Relaxed structures from a DFT study of MoOCl2 adsorbed on Mo(110) precovered with 6.2 O per nm²

They can include metastable forms and reference structures, such as a clean host or a free molecule. Learned potentials proposed many of the starting structures, and made any amorphous part.

A slab (Cl2Mo65O8), relaxed in rev-vdW-DF2 with the first 32 atoms held:
75
Lattice="10.9074 0 0 -3.6358 10.2836 0 0 0 22.5" pbc="T T F"
Mo 0 0 6
Mo 2.727 0 6
Mo 5.454 0 6
Mo 8.181 0 6
Mo -0.909 2.571 6
Mo 1.818 2.571 6
Mo 4.545 2.571 6
Mo 7.272 2.571 6
Mo -1.818 5.142 6
Mo 0.909 5.142 6
Mo 3.636 5.142 6
Mo 6.363 5.142 6
Mo -2.727 7.713 6
Mo 0 7.713 6
Mo 2.727 7.713 6
Mo 5.454 7.713 6
Mo 0.909 1.285 8.226
Mo 3.636 1.285 8.226
Mo 6.363 1.285 8.226
Mo 9.089 1.285 8.226
Mo 0 3.856 8.226
Mo 2.727 3.856 8.226
Mo 5.454 3.856 8.226
Mo 8.181 3.856 8.226
Mo -0.909 6.427 8.226
Mo 1.818 6.427 8.226
Mo 4.545 6.427 8.226
Mo 7.272 6.427 8.226
Mo -1.818 8.998 8.226
Mo 0.909 8.998 8.226
Mo 3.636 8.998 8.226
Mo 6.363 8.998 8.226
Mo 7.243 2.577 10.39
Mo 9.986 2.574 10.432
Mo -1.817 5.149 10.44
Mo -0.008 7.734 10.419
Mo -0.003 0.011 10.476
Mo 5.439 0.009 10.468
Mo 8.185 0.002 10.487
Mo 1.811 2.58 10.461
Mo 4.491 2.581 10.487
Mo 6.345 5.135 10.502
Mo 0.883 5.163 10.479
Mo 3.623 5.153 10.515
Mo 2.728 7.704 10.47
Mo 5.467 7.707 10.472
Mo 8.178 7.706 10.463
Mo -0.914 10.273 10.489
Mo 0.794 1.341 12.611
Mo 6.289 1.327 12.579
Mo 8.195 3.755 12.567
Mo 1.772 6.481 12.6
Mo 8.981 1.259 12.668
Mo -0.006 3.827 12.703
Mo 5.542 3.792 12.74
Mo 2.685 3.942 12.695
Mo -0.956 6.45 12.697
Mo 7.253 6.4 12.692
Mo -1.8 9.04 12.668
Mo 0.91 9.032 12.69
Mo 3.651 9.021 12.669
Mo 6.418 8.959 12.747
Mo 3.527 1.397 12.836
Mo 4.485 6.577 12.829
O -3.113 10.017 13.849
O 2.346 10.058 13.821
O 4.018 3.008 13.917
O 3.113 5.569 13.857
O 5.969 7.322 13.947
O -0.446 10.042 13.864
O 5.029 9.973 13.873
O 7.039 4.736 14.027
Mo 9.041 4.889 14.505
Cl 0.6 7.315 14.636
Cl 0.164 3.91 15.256

A slab (Cl2Mo65O8), relaxed in rev-vdW-DF2 with the first 32 atoms held:
75
Lattice="10.9074 0 0 -3.6358 10.2836 0 0 0 22.5" pbc="T T F"
Mo 0 0 6
Mo 2.727 0 6
Mo 5.454 0 6
Mo 8.181 0 6
Mo -0.909 2.571 6
Mo 1.818 2.571 6
Mo 4.545 2.571 6
Mo 7.272 2.571 6
Mo -1.818 5.142 6
Mo 0.909 5.142 6
Mo 3.636 5.142 6
Mo 6.363 5.142 6
Mo -2.727 7.713 6
Mo 0 7.713 6
Mo 2.727 7.713 6
Mo 5.454 7.713 6
Mo 0.909 1.285 8.226
Mo 3.636 1.285 8.226
Mo 6.363 1.285 8.226
Mo 9.089 1.285 8.226
Mo 0 3.856 8.226
Mo 2.727 3.856 8.226
Mo 5.454 3.856 8.226
Mo 8.181 3.856 8.226
Mo -0.909 6.427 8.226
Mo 1.818 6.427 8.226
Mo 4.545 6.427 8.226
Mo 7.272 6.427 8.226
Mo -1.818 8.998 8.226
Mo 0.909 8.998 8.226
Mo 3.636 8.998 8.226
Mo 6.363 8.998 8.226
Mo 1.773 2.596 10.443
Mo 7.235 2.56 10.427
Mo 9.973 2.589 10.45
Mo -1.819 5.147 10.447
Mo 0.002 7.726 10.428
Mo 0.001 0.009 10.463
Mo 2.718 0.007 10.497
Mo 5.432 0.02 10.466
Mo 8.174 0 10.491
Mo 4.499 2.606 10.462
Mo 6.348 5.14 10.509
Mo 0.888 5.157 10.502
Mo 3.604 5.161 10.479
Mo -2.721 7.717 10.454
Mo 2.71 7.723 10.465
Mo 5.448 7.719 10.46
Mo 0.72 1.332 12.644
Mo 1.807 6.5 12.598
Mo 9.024 1.236 12.654
Mo 3.507 1.407 12.665
Mo 6.161 1.429 12.688
Mo 0.003 3.842 12.743
Mo 8.176 3.759 12.678
Mo 2.707 3.89 12.711
Mo 5.4 3.959 12.693
Mo -0.984 6.445 12.7
Mo 7.226 6.428 12.668
Mo 4.456 6.599 12.726
Mo -1.813 9.04 12.68
Mo 0.919 9.045 12.705
Mo 6.383 8.95 12.743
Mo 3.606 9.069 12.671
O 7.662 2.126 13.839
O -0.457 10.115 13.815
O 3.983 4.913 13.873
O 5.939 7.345 13.93
O 5.003 9.922 13.864
O -3.134 9.993 13.866
O 2.289 10.036 13.855
O 7.03 4.835 14.039
Mo 9.028 5.027 14.53
Cl 0.675 7.311 14.625
Cl 0.101 3.952 15.296

A slab (Cl2Mo65O8), relaxed in rev-vdW-DF2 with the first 32 atoms held:
75
Lattice="10.9074 0 0 -3.6358 10.2836 0 0 0 22.5" pbc="T T F"
Mo 0 0 6
Mo 2.727 0 6
Mo 5.454 0 6
Mo 8.181 0 6
Mo -0.909 2.571 6
Mo 1.818 2.571 6
Mo 4.545 2.571 6
Mo 7.272 2.571 6
Mo -1.818 5.142 6
Mo 0.909 5.142 6
Mo 3.636 5.142 6
Mo 6.363 5.142 6
Mo -2.727 7.713 6
Mo 0 7.713 6
Mo 2.727 7.713 6
Mo 5.454 7.713 6
Mo 0.909 1.285 8.226
Mo 3.636 1.285 8.226
Mo 6.363 1.285 8.226
Mo 9.089 1.285 8.226
Mo 0 3.856 8.226
Mo 2.727 3.856 8.226
Mo 5.454 3.856 8.226
Mo 8.181 3.856 8.226
Mo -0.909 6.427 8.226
Mo 1.818 6.427 8.226
Mo 4.545 6.427 8.226
Mo 7.272 6.427 8.226
Mo -1.818 8.998 8.226
Mo 0.909 8.998 8.226
Mo 3.636 8.998 8.226
Mo 6.363 8.998 8.226
Mo 1.839 2.595 10.43
Mo 4.535 2.604 10.433
Mo 8.177 7.704 10.445
Mo 7.243 10.243 10.422
Mo 5.43 0.012 10.481
Mo 8.155 0.01 10.504
Mo 7.261 2.582 10.474
Mo 9.969 2.594 10.452
Mo 0.89 5.144 10.522
Mo 6.36 5.142 10.491
Mo 3.627 5.163 10.465
Mo 9.068 5.161 10.468
Mo -0.04 7.742 10.466
Mo 2.693 7.743 10.456
Mo 5.442 7.716 10.474
Mo -0.92 10.278 10.454
Mo 0.764 1.332 12.513
Mo 3.614 1.357 12.602
Mo 1.782 6.526 12.564
Mo 4.348 6.456 12.646
Mo 6.344 8.98 12.618
Mo 9.042 1.248 12.699
Mo 6.248 1.397 12.729
Mo 8.179 3.838 12.749
Mo -0.011 3.873 12.665
Mo 5.422 3.902 12.671
Mo -0.986 6.485 12.708
Mo 7.255 6.506 12.682
Mo 3.633 9.003 12.704
Mo -1.874 9.1 12.732
Mo 0.908 9.064 12.8
Mo 2.705 3.783 12.868
O 6.791 4.868 13.835
O 7.742 2.218 13.903
O -1.33 4.83 13.859
O 4.107 4.885 13.887
O 0.493 7.338 13.863
O 5.049 9.895 13.859
O 2.329 9.99 13.902
O -0.513 10.102 14.029
Mo 2.046 1.605 14.47
Cl 7.564 8.156 14.683
Cl 1.335 3.867 15.019

A slab (Cl2Mo65O8), relaxed in rev-vdW-DF2 with the first 32 atoms held:
75
Lattice="10.9074 0 0 -3.6358 10.2836 0 0 0 22.5" pbc="T T F"
Mo 0 0 6
Mo 2.727 0 6
Mo 5.454 0 6
Mo 8.181 0 6
Mo -0.909 2.571 6
Mo 1.818 2.571 6
Mo 4.545 2.571 6
Mo 7.272 2.571 6
Mo -1.818 5.142 6
Mo 0.909 5.142 6
Mo 3.636 5.142 6
Mo 6.363 5.142 6
Mo -2.727 7.713 6
Mo 0 7.713 6
Mo 2.727 7.713 6
Mo 5.454 7.713 6
Mo 0.909 1.285 8.226
Mo 3.636 1.285 8.226
Mo 6.363 1.285 8.226
Mo 9.089 1.285 8.226
Mo 0 3.856 8.226
Mo 2.727 3.856 8.226
Mo 5.454 3.856 8.226
Mo 8.181 3.856 8.226
Mo -0.909 6.427 8.226
Mo 1.818 6.427 8.226
Mo 4.545 6.427 8.226
Mo 7.272 6.427 8.226
Mo -1.818 8.998 8.226
Mo 0.909 8.998 8.226
Mo 3.636 8.998 8.226
Mo 6.363 8.998 8.226
Mo 7.253 2.566 10.441
Mo 9.082 5.138 10.443
Mo 0.004 7.733 10.389
Mo 2.73 7.707 10.446
Mo 5.468 7.709 10.423
Mo 1.803 2.575 10.466
Mo 4.515 2.585 10.49
Mo 9.965 2.593 10.474
Mo 6.379 5.146 10.501
Mo 0.887 5.164 10.468
Mo 3.627 5.153 10.493
Mo -2.723 7.7 10.455
Mo -0.914 10.283 10.487
Mo 1.798 10.281 10.478
Mo 4.537 10.282 10.508
Mo 7.27 10.277 10.487
Mo 0.767 1.322 12.65
Mo 5.392 3.787 12.634
Mo -0.914 6.508 12.582
Mo 1.77 6.493 12.62
Mo 0.991 9.061 12.641
Mo 9.056 1.277 12.677
Mo 6.279 1.35 12.692
Mo -0.016 3.83 12.708
Mo 2.607 3.944 12.704
Mo 7.155 6.418 12.697
Mo 4.504 6.483 12.672
Mo 6.459 8.928 12.709
Mo -1.735 9.04 12.661
Mo 3.745 8.981 12.685
Mo 3.564 1.377 12.81
Mo 8.156 3.827 12.75
O 3.143 5.581 13.829
O -3.083 9.983 13.844
O 2.39 9.953 13.838
O 7.7 2.158 13.881
O 3.974 3.014 13.893
O 5.127 9.914 13.862
O -0.371 10.022 13.857
O 7.368 5.085 14.318
Mo -1.638 5.273 14.542
Cl 0.473 6.992 14.776
Cl 0.097 3.741 15.234

A slab (Cl2Mo65O8), relaxed in rev-vdW-DF2 with the first 32 atoms held:
75
Lattice="10.9074 0 0 -3.6358 10.2836 0 0 0 22.5" pbc="T T F"
Mo 0 0 6
Mo 2.727 0 6
Mo 5.454 0 6
Mo 8.181 0 6
Mo -0.909 2.571 6
Mo 1.818 2.571 6
Mo 4.545 2.571 6
Mo 7.272 2.571 6
Mo -1.818 5.142 6
Mo 0.909 5.142 6
Mo 3.636 5.142 6
Mo 6.363 5.142 6
Mo -2.727 7.713 6
Mo 0 7.713 6
Mo 2.727 7.713 6
Mo 5.454 7.713 6
Mo 0.909 1.285 8.226
Mo 3.636 1.285 8.226
Mo 6.363 1.285 8.226
Mo 9.089 1.285 8.226
Mo 0 3.856 8.226
Mo 2.727 3.856 8.226
Mo 5.454 3.856 8.226
Mo 8.181 3.856 8.226
Mo -0.909 6.427 8.226
Mo 1.818 6.427 8.226
Mo 4.545 6.427 8.226
Mo 7.272 6.427 8.226
Mo -1.818 8.998 8.226
Mo 0.909 8.998 8.226
Mo 3.636 8.998 8.226
Mo 6.363 8.998 8.226
Mo -0.895 2.567 10.416
Mo 1.865 2.594 10.424
Mo 4.573 2.557 10.437
Mo -2.717 7.708 10.439
Mo 2.729 7.71 10.447
Mo 2.712 0.008 10.458
Mo 7.29 2.548 10.498
Mo -1.803 5.138 10.487
Mo 0.914 5.139 10.5
Mo 3.633 5.15 10.489
Mo 6.368 5.147 10.517
Mo -0.002 7.717 10.47
Mo 5.441 7.721 10.472
Mo 7.264 10.239 10.454
Mo 1.831 10.25 10.469
Mo 4.57 10.265 10.477
Mo 0.89 1.358 12.547
Mo 0.925 8.997 12.593
Mo 6.414 8.952 12.649
Mo 3.697 1.27 12.688
Mo 6.386 1.329 12.652
Mo 9.194 1.271 12.7
Mo 8.387 3.737 12.711
Mo 0.043 3.829 12.708
Mo 2.881 3.821 12.677
Mo 5.484 3.787 12.691
Mo -1.005 6.404 12.691
Mo 1.724 6.447 12.745
Mo 4.502 6.382 12.659
Mo 7.198 6.423 12.692
Mo -1.788 8.906 12.723
Mo 3.632 8.908 12.778
O 5.813 5.429 13.839
O 4.978 9.993 13.831
O 6.865 2.862 13.861
O 0.356 5.41 13.879
O 3.108 5.455 13.856
O 8.528 5.453 13.866
O 2.2 8.117 13.912
O -0.368 9.934 13.979
Mo 1.835 0.976 14.65
Cl -2.936 9.039 14.971
Cl 1.512 2.79 15.971

A slab (Mo64O7), relaxed in rev-vdW-DF2 with the first 32 atoms held:
71
Lattice="10.9074 0 0 -3.6358 10.2836 0 0 0 22.5" pbc="T T F"
Mo 0 0 6
Mo 2.727 0 6
Mo 5.454 0 6
Mo 8.181 0 6
Mo -0.909 2.571 6
Mo 1.818 2.571 6
Mo 4.545 2.571 6
Mo 7.272 2.571 6
Mo -1.818 5.142 6
Mo 0.909 5.142 6
Mo 3.636 5.142 6
Mo 6.363 5.142 6
Mo -2.727 7.713 6
Mo 0 7.713 6
Mo 2.727 7.713 6
Mo 5.454 7.713 6
Mo 0.909 1.285 8.226
Mo 3.636 1.285 8.226
Mo 6.363 1.285 8.226
Mo 9.089 1.285 8.226
Mo 0 3.856 8.226
Mo 2.727 3.856 8.226
Mo 5.454 3.856 8.226
Mo 8.181 3.856 8.226
Mo -0.909 6.427 8.226
Mo 1.818 6.427 8.226
Mo 4.545 6.427 8.226
Mo 7.272 6.427 8.226
Mo -1.818 8.998 8.226
Mo 0.909 8.998 8.226
Mo 3.636 8.998 8.226
Mo 6.363 8.998 8.226
Mo 9.081 5.161 10.43
Mo -0.022 7.709 10.421
Mo 2.719 7.699 10.447
Mo 5.459 7.711 10.426
Mo 8.167 7.704 10.437
Mo 1.82 2.561 10.476
Mo 4.525 2.574 10.475
Mo 7.271 2.589 10.472
Mo 9.986 2.596 10.46
Mo 0.9 5.144 10.456
Mo 3.646 5.139 10.491
Mo 6.371 5.153 10.469
Mo -0.911 10.266 10.494
Mo 1.795 10.28 10.487
Mo 4.532 10.282 10.514
Mo 7.273 10.276 10.491
Mo 5.438 3.81 12.633
Mo -0.045 3.868 12.587
Mo -0.92 6.444 12.56
Mo 7.253 6.411 12.577
Mo 1.731 6.505 12.595
Mo 0.756 1.346 12.66
Mo 6.251 1.325 12.703
Mo 9.057 1.308 12.686
Mo 8.127 3.841 12.683
Mo 2.576 3.932 12.718
Mo 4.53 6.466 12.663
Mo -1.697 8.975 12.689
Mo 1.018 9.023 12.672
Mo 3.777 8.986 12.689
Mo 6.475 8.951 12.701
Mo 3.587 1.365 12.813
O 3.09 5.627 13.809
O -3.041 9.981 13.824
O 7.699 2.255 13.871
O 3.995 3.037 13.858
O 2.415 9.938 13.861
O 5.161 9.947 13.862
O -0.347 10.007 13.861
